Relaxed point defects in Mg2Pt3Si (R-3m)

Each is one defect in a periodic cell, named by the atoms that it adds and removes. Nearby atoms may have rearranged, and its site needn't be the most stable one. Unless it was free, the lattice is the bulk crystal's, which may come from another functional.

One Pt vacancy (Mg16Pt23Si8), relaxed in r2SCAN:
47
Lattice="-5.4307 3.1354 7.5273 -5.4307 -3.1354 -7.5273 0 -6.2708 7.5273" pbc="T T T"
Pt -4.071 -2.365 -5.619
Si -8.146 -1.565 -3.757
Si -2.715 -1.556 -3.728
Mg -5.442 -3.124 -3.303
Pt -4.08 -5.321 -1.875
Pt -4.08 -0.95 -1.889
Mg -5.442 -3.147 -0.461
Mg -5.406 -6.266 0.446
Mg -2.715 -1.601 0.409
Mg -8.146 -1.585 0.47
Pt -2.715 -6.271 1.882
Pt -6.79 -3.924 1.885
Pt -4.071 -3.906 1.856
Pt -5.431 -1.568 1.882
Pt 0 -1.568 1.882
Pt -6.79 0.771 1.908
Mg -5.406 -6.276 3.317
Mg -2.715 -1.55 3.294
Mg -8.146 -1.534 3.354
Si -10.841 -3.136 3.769
Si -5.451 -3.136 3.769
Mg -8.146 -4.695 4.223
Mg -2.715 -4.644 4.186
Mg -5.42 0.011 4.225
Pt -9.504 -7.047 5.647
Pt -6.788 -7.047 5.647
Pt -5.431 -4.703 5.645
Pt 0 -4.703 5.645
Pt -4.074 -2.36 5.644
Pt -1.357 -2.36 5.644
Pt -2.715 0 5.645
Pt -6.781 2.186 5.639
Pt -6.781 -2.186 5.652
Mg -8.146 -4.763 7.105
Mg -2.715 -4.711 7.068
Mg -5.42 -0.011 7.066
Si -5.41 -6.27 7.522
Si -0.02 -6.27 7.522
Si -8.146 -1.579 7.491
Si -2.715 -1.57 7.52
Mg -5.456 -3.131 7.974
Pt -4.071 -5.482 9.406
Pt -1.359 -5.482 9.406
Pt -2.715 -3.135 9.409
Pt -6.79 -0.771 9.383
Pt -4.071 -0.789 9.412
Mg -5.456 -3.14 10.845
